Relaxed structures: P41212 Ti5Si4(001) on Pm-3m BaZrO3(100)

2 cells of Ti5Si4(001) on 5 of BaZrO3(100), with [1-10] along [012]; the film is strained by −0.7% and −0.7% in the plane and +0.4% along its normal. The learned potential PET-MAD placed the film on the substrate, for up to three pairs of terminations. DFT then relaxed up to 6 Å on each side of the interface, with the rest of the substrate held and the rest of the film rigid, and the same atoms of each slab alone.

The interface (25 Ba, 75 O, 32 Si, 40 Ti and 25 Zr atoms), relaxed in r2SCAN+rVV10:
197
Lattice="4.1947 8.3894 0 -8.3894 4.1947 0 0 0 46.08" pbc="T T F"
O -2.106 2.092 6.919
O -6.301 6.287 6.919
O -2.106 6.287 6.919
O 2.089 6.287 6.919
O -2.106 10.481 6.919
Ba -8.383 4.197 7.069
Ba -4.188 4.197 7.069
Ba 0.007 4.197 7.069
Ba -4.188 8.392 7.069
Ba 0.007 8.392 7.069
Zr -2.097 2.097 8.961
O -0.001 2.091 8.987
O -6.294 4.192 8.987
O -2.1 4.192 8.987
O 2.095 4.192 8.987
Zr -6.291 6.291 8.961
O -4.196 6.285 8.987
Zr -2.097 6.291 8.961
O -0.001 6.285 8.987
Zr 2.098 6.291 8.961
O -2.1 8.387 8.987
O 2.095 8.387 8.987
O -4.196 10.48 8.987
Zr -2.097 10.486 8.961
O -0.001 10.48 8.987
Ba 0 -0.001 11.134
O -2.098 2.096 11.111
Ba -4.195 4.194 11.134
Ba 0 4.194 11.134
O -6.293 6.29 11.111
O -2.098 6.29 11.111
O 2.097 6.29 11.111
Ba -4.194 8.389 11.134
Ba 0 8.389 11.134
O -2.098 10.485 11.111
O -4.195 2.097 13.201
Zr -2.097 2.097 13.201
O 0 2.097 13.201
O -6.292 4.195 13.201
O -2.097 4.195 13.201
O 2.097 4.195 13.201
Zr -6.292 6.292 13.201
O -4.195 6.292 13.201
Zr -2.097 6.292 13.201
O 0 6.292 13.201
Zr 2.097 6.292 13.201
O -2.097 8.389 13.201
O 2.097 8.389 13.201
O -4.195 10.487 13.201
Zr -2.097 10.487 13.201
Ba 0 0 15.298
O -2.097 2.097 15.298
Ba -4.195 4.195 15.298
Ba 0 4.195 15.298
O -6.292 6.292 15.298
O -2.097 6.292 15.298
O 2.097 6.292 15.298
Ba -4.195 8.389 15.298
Ba 0 8.389 15.298
O -2.097 10.487 15.298
O -4.195 2.097 17.396
Zr -2.097 2.097 17.396
O 0 2.097 17.396
O -6.292 4.195 17.396
O -2.097 4.195 17.396
O 2.097 4.195 17.396
Zr -6.292 6.292 17.396
O -4.195 6.292 17.396
Zr -2.097 6.292 17.396
O 0 6.292 17.396
Zr 2.097 6.292 17.396
O -2.097 8.389 17.396
O 2.097 8.389 17.396
O -4.195 10.487 17.396
Zr -2.097 10.487 17.396
Ba 0 0 19.493
O -2.097 2.097 19.493
Ba -4.195 4.195 19.493
Ba 0 4.195 19.493
O -6.292 6.292 19.493
O -2.097 6.292 19.493
O 2.097 6.292 19.493
Ba -4.195 8.389 19.493
Ba 0 8.389 19.493
O -2.097 10.487 19.493
O 0.003 2.076 21.522
O -6.267 8.389 21.533
O -2.1 8.391 21.463
O -4.184 2.123 21.598
Zr -2.08 2.108 21.581
O -2.077 4.207 21.6
Zr -6.284 6.288 21.588
O -4.205 6.264 21.587
Zr -2.098 6.312 21.58
O 0 6.288 21.597
Zr 2.098 6.294 21.575
O 2.078 8.396 21.58
O -4.18 10.52 21.581
Zr -2.102 10.465 21.589
O -6.285 4.181 21.669
Ba -0.04 0.032 23.607
Ba 0.086 4.212 23.637
O 2.155 6.223 23.65
O -1.999 2.109 23.714
Ba -4.119 4.126 23.662
O -6.424 6.445 23.702
O -2.18 6.494 23.667
Ba -4.254 8.377 23.716
Ba -0.006 8.453 23.663
O -2.047 10.181 23.727
O -6.312 4.135 25.208
O -0.004 6.351 25.221
O -1.948 4.188 25.482
O -4.135 6.228 25.545
O 2.072 8.471 25.532
O -4.276 10.529 25.541
Zr -6.098 6.106 25.733
Zr -1.991 6.185 25.665
Zr 2.013 6.509 25.688
Zr -2.334 10.564 25.733
Zr -1.985 2.139 25.82
O -4.162 2.224 25.914
O 1.983 4.18 25.868
O 0.066 1.854 26.228
O -2.051 8.325 26.169
Ti 1.672 4.309 27.709
Ti -4.408 2.398 27.777
Ti -1.877 8.257 28.084
Ti 0.305 1.739 28.162
Si 0.461 6.532 28.217
Si -5.791 4.456 28.293
Si -4.315 9.02 28.624
Si -2.091 2.663 28.713
Ti -5.068 6.709 29.062
Ti 1.256 8.763 29.065
Ti -2.911 10.94 29.233
Ti -0.857 4.683 29.267
Si -2.67 6.298 29.759
Si 3.628 8.294 29.822
Si 1.129 3.298 29.978
Si -0.906 9.617 29.962
Ti -3.94 3.692 30.295
Ti 2.342 5.776 30.265
Ti -6.67 5.04 30.707
Ti -0.367 7.136 30.68
Ti -3.075 8.537 31.13
Ti -0.98 2.196 31.168
Si -4.379 6.033 31.447
Si 1.915 8.11 31.46
Si 0.233 4.71 31.651
Si -1.855 11.001 31.658
Ti -2.048 5.426 32.159
Ti -4.137 11.708 32.186
Ti -6.221 7.468 32.29
Ti 0.079 9.565 32.284
Si -2.726 3.11 32.812
Si -4.826 9.399 32.806
Si 0.676 1.392 32.987
Si -1.423 7.69 32.97
Ti -5.212 4.355 33.358
Ti 1.08 6.452 33.358
Ti -3.848 7.074 33.754
Ti 2.444 9.171 33.754
Ti -0.38 3.541 34.145
Ti -2.477 9.833 34.145
Si -2.874 4.783 34.508
Si 3.418 6.881 34.508
Si -6.287 6.48 34.695
Si 0.005 8.577 34.695
Ti -3.47 2.449 35.23
Ti -5.568 8.741 35.23
Ti -7.706 4.526 35.276
Ti -1.414 6.623 35.276
Si -5.792 3.129 35.886
Si 0.5 5.226 35.886
Si -1.189 1.881 36.014
Si -3.286 8.173 36.014
Ti -4.502 5.611 36.342
Ti 1.79 7.708 36.342
Ti -1.814 4.269 36.784
Ti -3.912 10.562 36.784
Ti 0.927 2.907 37.301
Ti -1.17 9.199 37.301
Si -0.275 0.442 37.635
Si -4.118 3.228 37.573
Si 2.174 5.326 37.573
Si -2.372 6.734 37.635
Ti -6.413 3.907 38.298
Ti -0.121 6.004 38.298
Ti -2.207 1.885 38.361
Ti -4.304 8.177 38.361
Si -5.557 6.132 38.831
Si 0.735 8.23 38.831
Ti -3.28 4.982 39.122
Ti 3.012 7.08 39.122
Si -0.951 3.849 39.215
Si -3.049 10.141 39.215

The strained slab of P41212 Ti5Si4(001) alone (32 Si and 40 Ti atoms), relaxed in r2SCAN+rVV10:
72
Lattice="4.1947 8.3894 0 -8.3894 4.1947 0 0 0 25.6" pbc="T T F"
Ti -4.546 2.353 7.067
Ti 1.747 4.45 7.067
Si -5.755 4.548 7.502
Si 0.538 6.646 7.502
Ti 0.342 1.712 7.671
Ti -1.755 8.004 7.671
Si -2.07 2.743 7.807
Si -4.167 9.035 7.807
Ti -5.014 6.771 8.399
Ti 1.278 8.868 8.399
Ti -0.777 4.72 8.512
Ti -2.874 11.012 8.512
Si -2.663 6.188 9.144
Si 3.629 8.286 9.144
Si 1.206 3.376 9.265
Si -0.891 9.668 9.265
Ti -3.912 3.692 9.486
Ti 2.38 5.789 9.486
Ti -6.647 5.074 9.988
Ti -0.354 7.171 9.988
Ti -0.939 2.247 10.424
Ti -3.037 8.539 10.424
Si -4.361 6.024 10.773
Si 1.931 8.121 10.773
Si 0.267 4.749 10.943
Si -1.83 11.041 10.943
Ti -2.012 5.439 11.498
Ti -4.109 11.731 11.498
Ti -6.189 7.497 11.586
Ti 0.104 9.595 11.587
Si -2.685 3.123 12.113
Si -4.783 9.415 12.113
Si 0.703 1.42 12.28
Si -1.394 7.712 12.28
Ti -5.186 4.376 12.663
Ti 1.106 6.473 12.663
Ti -3.822 7.095 13.059
Ti 2.47 9.193 13.059
Ti -0.354 3.562 13.449
Ti -2.451 9.854 13.449
Si -2.848 4.804 13.813
Si 3.444 6.902 13.813
Si -6.261 6.501 13.999
Si 0.031 8.598 13.999
Ti -3.444 2.47 14.535
Ti -5.542 8.762 14.535
Ti -7.68 4.547 14.581
Ti -1.388 6.644 14.581
Si -5.766 3.15 15.191
Si 0.526 5.248 15.191
Si -1.163 1.902 15.318
Si -3.26 8.194 15.318
Ti -4.476 5.632 15.647
Ti 1.816 7.729 15.647
Ti -1.788 4.29 16.089
Ti -3.886 10.583 16.089
Ti 0.953 2.928 16.606
Ti -1.144 9.22 16.606
Si -0.249 0.463 16.94
Si -4.092 3.249 16.878
Si 2.2 5.347 16.878
Si -2.347 6.755 16.94
Ti -6.387 3.928 17.603
Ti -0.095 6.025 17.603
Ti -2.181 1.906 17.666
Ti -4.278 8.198 17.666
Si -5.531 6.153 18.136
Si 0.761 8.251 18.136
Ti -3.254 5.003 18.427
Ti 3.038 7.101 18.427
Si -0.926 3.87 18.52
Si -3.023 10.162 18.52

The interface (25 Ba, 75 O, 32 Si, 40 Ti and 25 Zr atoms), relaxed in r2SCAN+rVV10:
197
Lattice="4.1947 8.3894 0 -8.3894 4.1947 0 0 0 46.08" pbc="T T F"
O -2.106 2.092 6.997
O -6.301 6.287 6.997
O -2.106 6.287 6.997
O 2.089 6.287 6.997
O -2.106 10.481 6.997
Ba -8.383 4.197 7.147
Ba -4.188 4.197 7.147
Ba 0.007 4.197 7.147
Ba -4.188 8.392 7.147
Ba 0.007 8.392 7.147
Zr -2.097 2.097 9.039
Zr -6.291 6.291 9.039
Zr -2.097 6.291 9.039
Zr 2.098 6.291 9.039
Zr -2.097 10.486 9.039
O -0.001 2.091 9.064
O -6.294 4.192 9.064
O -2.1 4.192 9.064
O 2.095 4.192 9.064
O -4.196 6.285 9.064
O -0.001 6.285 9.064
O -2.1 8.387 9.064
O 2.095 8.387 9.064
O -4.196 10.48 9.064
O -0.001 10.48 9.064
Ba 0 -0.001 11.212
O -2.098 2.096 11.189
Ba -4.195 4.194 11.212
Ba 0 4.194 11.212
O -6.293 6.29 11.189
O -2.098 6.29 11.189
O 2.097 6.29 11.189
Ba -4.194 8.389 11.212
Ba 0 8.389 11.212
O -2.098 10.485 11.189
O -4.195 2.097 13.279
Zr -2.097 2.097 13.279
O 0 2.097 13.279
O -6.292 4.195 13.279
O -2.097 4.195 13.279
O 2.097 4.195 13.279
Zr -6.292 6.292 13.279
O -4.195 6.292 13.279
Zr -2.097 6.292 13.279
O 0 6.292 13.279
Zr 2.097 6.292 13.279
O -2.097 8.389 13.279
O 2.097 8.389 13.279
O -4.195 10.487 13.279
Zr -2.097 10.487 13.279
Ba 0 0 15.376
O -2.097 2.097 15.376
Ba -4.195 4.195 15.376
Ba 0 4.195 15.376
O -6.292 6.292 15.376
O -2.097 6.292 15.376
O 2.097 6.292 15.376
Ba -4.195 8.389 15.376
Ba 0 8.389 15.376
O -2.097 10.487 15.376
O -4.195 2.097 17.474
Zr -2.097 2.097 17.474
O 0 2.097 17.474
O -6.292 4.195 17.474
O -2.097 4.195 17.474
O 2.097 4.195 17.474
Zr -6.292 6.292 17.474
O -4.195 6.292 17.474
Zr -2.097 6.292 17.474
O 0 6.292 17.474
Zr 2.097 6.292 17.474
O -2.097 8.389 17.474
O 2.097 8.389 17.474
O -4.195 10.487 17.474
Zr -2.097 10.487 17.474
Ba 0 0 19.571
O -2.097 2.097 19.571
Ba -4.195 4.195 19.571
Ba 0 4.195 19.571
O -6.292 6.292 19.571
O -2.097 6.292 19.571
O 2.097 6.292 19.571
Ba -4.195 8.389 19.571
Ba 0 8.389 19.571
O -2.097 10.487 19.571
Zr -2.096 2.104 21.649
O -6.284 4.192 21.61
O -2.103 4.197 21.567
O -0.012 10.44 21.63
O 0 2.088 21.699
O 2.084 4.193 21.663
Zr -6.288 6.292 21.666
O -4.179 6.305 21.66
Zr -2.098 6.272 21.679
O 0.006 6.33 21.654
Zr 2.101 6.29 21.674
O -2.114 8.38 21.745
O 2.126 8.39 21.702
O -4.2 10.472 21.653
Zr -2.092 10.477 21.658
O -2.233 2.284 23.708
Ba -8.3 4.158 23.687
Ba -4.2 4.2 23.72
O -6.2 6.22 23.747
Ba -0.007 8.342 23.712
Ba 0.008 4.234 23.775
O -1.99 6.097 23.813
O 2.073 6.244 23.809
Ba -4.252 8.375 23.766
O -2.147 10.642 23.764
O 0.059 2.054 25.416
O -2.072 8.325 25.484
O 2.077 8.438 25.473
O -4.237 6.234 25.625
Zr -1.897 2.019 25.69
O -4.196 2.382 25.749
O 1.862 4.258 25.779
Zr -2.075 10.304 25.817
Zr -6.32 6.25 25.856
Zr -2.262 6.283 25.907
Zr 2.144 6.491 25.902
O -4.19 10.233 25.927
O -1.846 4.147 26.022
O -6.493 4.17 26.076
O 0.004 6.452 26.226
Si -3.968 2.641 27.466
Si -6.188 8.533 27.477
Ti -1.749 3.738 28.029
Ti -6.652 4.043 28.009
Ti -3.957 9.799 27.995
Ti -0.217 6.202 28.108
Si 3.484 7.826 28.736
Si -2.691 5.814 28.84
Ti -5.151 6.838 28.829
Ti 1.088 9.067 28.809
Si -1.49 10.211 28.82
Si 0.625 3.909 29.152
Ti -0.088 1.648 29.612
Ti -4.202 3.88 29.642
Ti 2.083 5.92 29.567
Ti -2.139 8.033 29.697
Si -6.166 5.166 30.341
Si -2.278 2.451 30.385
Si 0.177 7.324 30.378
Si -4.39 8.707 30.383
Ti -1.072 4.901 30.823
Ti -3.139 11.143 30.767
Ti -3.824 6.245 31.191
Ti 2.469 8.345 31.162
Ti -6.529 7.581 31.59
Ti -0.221 9.708 31.599
Si -7.833 5.079 31.98
Si -1.527 7.196 32.005
Si -3.211 3.819 32.106
Si -5.308 10.108 32.08
Ti -1.281 2.369 32.748
Ti -5.479 4.496 32.71
Ti 0.826 6.598 32.731
Ti -3.382 8.664 32.732
Si 0.125 4.28 33.311
Si -1.972 10.572 33.311
Si -4.886 6.777 33.478
Si 1.406 8.874 33.478
Ti -2.357 5.536 33.854
Ti -4.454 11.828 33.854
Ti -7.284 6.165 34.24
Ti -0.992 8.262 34.24
Ti -3.822 2.616 34.642
Ti -5.92 8.908 34.642
Si -6.297 3.866 35.008
Si -0.005 5.964 35.008
Si -1.347 1.383 35.164
Si -3.444 7.675 35.164
Ti -0.619 3.645 35.745
Ti -2.716 9.937 35.745
Ti -4.865 5.713 35.804
Ti 1.427 7.811 35.804
Si -2.942 4.31 36.397
Si -5.039 10.602 36.397
Si -6.728 7.246 36.53
Si -0.436 9.344 36.53
Ti -7.962 4.704 36.767
Ti -1.67 6.801 36.767
Ti -5.215 3.341 37.325
Ti 1.077 5.439 37.325
Ti -2.461 1.985 37.605
Ti -4.558 8.277 37.605
Si -1.271 4.548 38.135
Si -3.369 10.841 38.135
Si -5.942 5.724 38.217
Si 0.35 7.822 38.217
Ti -3.623 5.124 38.746
Ti 2.669 7.221 38.746
Ti 0.586 3.107 38.816
Ti -1.511 9.399 38.816
Si -0.598 1.03 39.128
Si -2.695 7.322 39.128

The strained slab of P41212 Ti5Si4(001) alone (32 Si and 40 Ti atoms), relaxed in r2SCAN+rVV10:
72
Lattice="4.1947 8.3894 0 -8.3894 4.1947 0 0 0 25.6" pbc="T T F"
Si -4.386 2.796 6.92
Si 1.906 4.894 6.92
Ti -6.629 3.971 7.635
Ti -0.337 6.069 7.635
Ti -1.807 3.404 7.677
Ti -3.905 9.696 7.677
Si -2.778 5.664 8.313
Si 3.514 7.762 8.313
Ti -5.295 7.099 8.375
Ti 0.998 9.197 8.375
Si 0.625 3.89 8.629
Si -1.473 10.182 8.629
Ti -0.092 1.628 9.218
Ti -2.189 7.92 9.218
Ti -4.221 3.797 9.302
Ti 2.071 5.895 9.302
Si -6.143 5.208 9.853
Si 0.149 7.306 9.853
Si -2.27 2.414 10.007
Si -4.368 8.706 10.007
Ti -1.06 4.848 10.361
Ti -3.157 11.14 10.361
Ti -3.83 6.218 10.733
Ti 2.462 8.315 10.733
Ti -6.539 7.574 11.156
Ti -0.247 9.671 11.156
Si -7.826 5.064 11.548
Si -1.534 7.161 11.548
Si -3.2 3.794 11.719
Si -5.297 10.086 11.719
Ti -1.266 2.348 12.326
Ti -5.477 4.481 12.257
Ti 0.815 6.579 12.257
Ti -3.363 8.64 12.326
Si 0.132 4.264 12.879
Si -1.965 10.556 12.879
Si -4.879 6.761 13.046
Si 1.413 8.858 13.046
Ti -2.35 5.52 13.422
Ti -4.447 11.812 13.422
Ti -7.277 6.149 13.808
Ti -0.985 8.246 13.808
Ti -3.816 2.6 14.21
Ti -5.913 8.892 14.21
Si -6.29 3.85 14.575
Si 0.002 5.948 14.575
Si -1.34 1.367 14.732
Si -3.438 7.659 14.732
Ti -0.612 3.629 15.313
Ti -2.71 9.921 15.313
Ti -4.858 5.698 15.372
Ti 1.434 7.795 15.372
Si -2.935 4.294 15.965
Si -5.033 10.586 15.965
Si -6.722 7.23 16.098
Si -0.43 9.328 16.098
Ti -7.955 4.688 16.335
Ti -1.663 6.785 16.335
Ti -5.208 3.325 16.892
Ti 1.084 5.423 16.892
Ti -2.454 1.969 17.173
Ti -4.551 8.261 17.173
Si -1.265 4.532 17.703
Si -3.362 10.825 17.703
Si -5.935 5.708 17.785
Si 0.357 7.806 17.785
Ti -3.616 5.108 18.314
Ti 2.676 7.205 18.314
Ti 0.593 3.091 18.384
Ti -1.504 9.383 18.384
Si -0.591 1.014 18.696
Si -2.688 7.306 18.696

The interface (25 Ba, 75 O, 32 Si, 40 Ti and 25 Zr atoms), relaxed in r2SCAN+rVV10:
197
Lattice="4.1947 8.3894 0 -8.3894 4.1947 0 0 0 46.08" pbc="T T F"
O -2.106 2.092 6.989
O -6.301 6.287 6.989
O -2.106 6.287 6.989
O 2.089 6.287 6.989
O -2.106 10.481 6.989
Ba -8.383 4.197 7.138
Ba -4.188 4.197 7.138
Ba 0.007 4.197 7.138
Ba -4.188 8.392 7.138
Ba 0.007 8.392 7.138
Zr -2.097 2.097 9.03
Zr -6.291 6.291 9.03
Zr -2.097 6.291 9.03
Zr 2.098 6.291 9.03
Zr -2.097 10.486 9.03
O -0.001 2.091 9.056
O -6.294 4.192 9.056
O -2.1 4.192 9.056
O 2.095 4.192 9.056
O -4.196 6.285 9.056
O -0.001 6.285 9.056
O -2.1 8.387 9.056
O 2.095 8.387 9.056
O -4.196 10.48 9.056
O -0.001 10.48 9.056
Ba 0 -0.001 11.203
O -2.098 2.096 11.181
Ba -4.195 4.194 11.203
Ba 0 4.194 11.203
O -6.293 6.29 11.181
O -2.098 6.29 11.181
O 2.097 6.29 11.181
Ba -4.194 8.389 11.203
Ba 0 8.389 11.203
O -2.098 10.485 11.181
O -4.195 2.097 13.27
Zr -2.097 2.097 13.27
O 0 2.097 13.27
O -6.292 4.195 13.27
O -2.097 4.195 13.27
O 2.097 4.195 13.27
Zr -6.292 6.292 13.27
O -4.195 6.292 13.27
Zr -2.097 6.292 13.27
O 0 6.292 13.27
Zr 2.097 6.292 13.27
O -2.097 8.389 13.27
O 2.097 8.389 13.27
O -4.195 10.487 13.27
Zr -2.097 10.487 13.27
Ba 0 0 15.367
O -2.097 2.097 15.367
Ba -4.195 4.195 15.367
Ba 0 4.195 15.367
O -6.292 6.292 15.367
O -2.097 6.292 15.367
O 2.097 6.292 15.367
Ba -4.195 8.389 15.367
Ba 0 8.389 15.367
O -2.097 10.487 15.367
O -4.195 2.097 17.465
Zr -2.097 2.097 17.465
O 0 2.097 17.465
O -6.292 4.195 17.465
O -2.097 4.195 17.465
O 2.097 4.195 17.465
Zr -6.292 6.292 17.465
O -4.195 6.292 17.465
Zr -2.097 6.292 17.465
O 0 6.292 17.465
Zr 2.097 6.292 17.465
O -2.097 8.389 17.465
O 2.097 8.389 17.465
O -4.195 10.487 17.465
Zr -2.097 10.487 17.465
Ba 0 0 19.562
O -2.097 2.097 19.562
Ba -4.195 4.195 19.562
Ba 0 4.195 19.562
O -6.292 6.292 19.562
O -2.097 6.292 19.562
O 2.097 6.292 19.562
Ba -4.195 8.389 19.562
Ba 0 8.389 19.562
O -2.097 10.487 19.562
O -6.304 4.187 21.518
O 0.004 6.278 21.538
O -2.099 4.187 21.611
O -4.173 6.325 21.643
Zr -2.069 6.291 21.617
Zr 2.083 6.3 21.639
O 2.112 8.401 21.615
Zr -2.107 2.1 21.659
O 0.001 2.104 21.723
O 2.084 4.181 21.705
Zr -6.275 6.251 21.702
O -2.056 8.407 21.693
O -4.199 10.45 21.692
Zr -2.091 10.522 21.677
O -0.009 10.483 21.691
Ba -0.047 4.148 23.618
Ba -4.14 8.347 23.552
O -1.962 6.196 23.704
O 1.904 6.451 23.717
Ba -0.009 0.035 23.785
O -2.179 2.082 23.801
O -6.168 5.98 23.787
Ba 0.103 8.505 23.791
O -2.149 10.754 23.844
Ba -4.193 4.178 23.868
O -6.195 8.302 25.012
O -2.162 8.492 25.342
O 0.079 2.236 25.494
Zr 2.041 5.978 25.699
Zr -2.01 6.518 25.699
Zr -1.906 2.167 25.923
O -2.281 4.281 25.911
O -4.111 6.189 25.903
Zr -6.257 6.416 25.94
O 2.284 8.37 25.909
Zr -2.263 10.445 25.927
O -0.032 10.481 25.901
O -4.328 10.653 25.909
O 0.022 6.366 26.059
O -6.147 4.189 26.236
Ti -3.399 4.989 27.518
Ti 3.23 7.809 27.524
Si -4.189 2.22 27.651
Si 1.758 4.346 27.913
Si 0.144 1.469 28.147
Ti 0.034 6.13 28.178
Ti -6.275 4.086 28.264
Si -2.093 7.3 28.366
Ti -4.285 8.248 28.604
Ti -2.089 2.006 28.893
Si -3.604 10.581 29.106
Si -1.515 4.36 29.19
Si -4.998 5.965 29.291
Si 1.322 8.041 29.282
Ti -1.119 9.316 29.62
Ti 0.967 2.983 29.887
Ti -3.956 3.65 30.021
Ti 2.372 5.765 30.001
Ti 3.692 8.447 30.538
Ti -2.669 6.329 30.637
Si -0.06 5.2 30.824
Si -2.152 11.456 30.767
Si -5.05 7.634 31.04
Si 1.172 9.727 31.098
Ti -3.676 9.593 31.544
Ti -1.578 3.285 31.559
Ti -5.769 5.315 31.635
Ti 0.53 7.423 31.66
Si 0.343 1.821 32.21
Si -1.748 8.145 32.181
Si 2.842 6.797 32.348
Si -3.463 4.673 32.372
Ti 1.571 4.315 32.699
Ti -0.552 10.629 32.733
Ti -1.137 5.678 33.132
Ti -3.234 11.97 33.132
Ti -3.886 7.061 33.52
Ti 2.406 9.158 33.52
Si -0.541 3.263 33.899
Si -2.639 9.555 33.899
Si -5.119 4.566 34.07
Si 1.173 6.663 34.07
Ti -7.051 5.946 34.587
Ti -0.759 8.043 34.587
Ti -2.811 3.867 34.672
Ti -4.908 10.159 34.672
Si -5.613 7.894 35.234
Si 0.679 9.991 35.234
Si -2.235 6.224 35.398
Si 4.057 8.321 35.398
Ti 0.264 4.931 35.752
Ti -1.834 11.223 35.752
Ti -1.096 2.21 36.185
Ti -3.193 8.502 36.185
Ti -4.567 5.782 36.652
Ti 1.725 7.88 36.652
Si 1.381 2.764 36.905
Si -0.716 9.056 36.905
Si -2.069 4.518 37.032
Si -4.167 10.81 37.032
Ti -3.534 2.626 37.662
Ti -5.631 8.918 37.662
Ti -7.765 4.767 37.753
Ti -1.473 6.864 37.753
Si -5.517 3.947 38.327
Si 0.775 6.044 38.327
Ti -0.256 3.631 38.522
Ti -2.353 9.923 38.522
Si -1.624 1.315 38.639
Si -3.722 7.607 38.639
Ti -5.929 6.414 39.103
Ti 0.363 8.511 39.103

The strained slab of P41212 Ti5Si4(001) alone (32 Si and 40 Ti atoms), relaxed in r2SCAN+rVV10:
72
Lattice="4.1947 8.3894 0 -8.3894 4.1947 0 0 0 25.6" pbc="T T F"
Si -4.37 2.801 7.009
Si 1.922 4.898 7.009
Ti -3.232 5.138 7.161
Ti 3.06 7.236 7.161
Si 0.018 1.127 7.439
Si -2.08 7.419 7.439
Ti -6.297 4.089 7.907
Ti -0.005 6.187 7.908
Ti -2.213 2.007 7.972
Ti -4.31 8.299 7.972
Si -1.447 4.253 8.629
Si -3.544 10.545 8.629
Si -4.982 6.009 8.72
Si 1.31 8.106 8.72
Ti 1.011 3.052 8.962
Ti -1.087 9.344 8.962
Ti -3.915 3.696 9.485
Ti 2.377 5.793 9.485
Ti -2.595 6.355 9.959
Ti 3.696 8.452 9.959
Si -0.023 5.161 10.263
Si -2.12 11.453 10.263
Si -5.07 7.663 10.402
Si 1.222 9.76 10.402
Ti -1.56 3.278 11.004
Ti -3.657 9.57 11.004
Ti -5.738 5.339 11.07
Ti 0.554 7.437 11.07
Si 0.382 1.853 11.583
Si -1.716 8.145 11.583
Si -3.414 4.723 11.78
Si 2.878 6.82 11.78
Ti 1.628 4.337 12.141
Ti -0.47 10.629 12.141
Ti -1.097 5.694 12.549
Ti -3.194 11.986 12.549
Ti -3.846 7.076 12.938
Ti 2.446 9.174 12.938
Si -0.501 3.279 13.317
Si -2.598 9.571 13.317
Si -5.079 4.581 13.488
Si 1.213 6.679 13.488
Ti -7.01 5.961 14.005
Ti -0.718 8.059 14.005
Ti -2.77 3.883 14.089
Ti -4.868 10.175 14.089
Si -5.573 7.91 14.651
Si 0.719 10.007 14.651
Si -2.195 6.239 14.815
Si 4.097 8.337 14.815
Ti 0.304 4.947 15.169
Ti -1.794 11.239 15.169
Ti -1.056 2.226 15.602
Ti -3.153 8.518 15.602
Ti -4.527 5.798 16.07
Ti 1.766 7.896 16.07
Si -6.968 6.974 16.322
Si -0.676 9.072 16.322
Si -2.029 4.533 16.449
Si -4.127 10.825 16.449
Ti -3.493 2.642 17.08
Ti -5.591 8.934 17.08
Ti -7.725 4.783 17.171
Ti -1.433 6.88 17.171
Si -5.477 3.963 17.744
Si 0.815 6.06 17.744
Ti -0.216 3.647 17.94
Ti -2.313 9.939 17.94
Si -1.584 1.33 18.056
Si -3.682 7.622 18.056
Ti -5.889 6.43 18.52
Ti 0.403 8.527 18.52
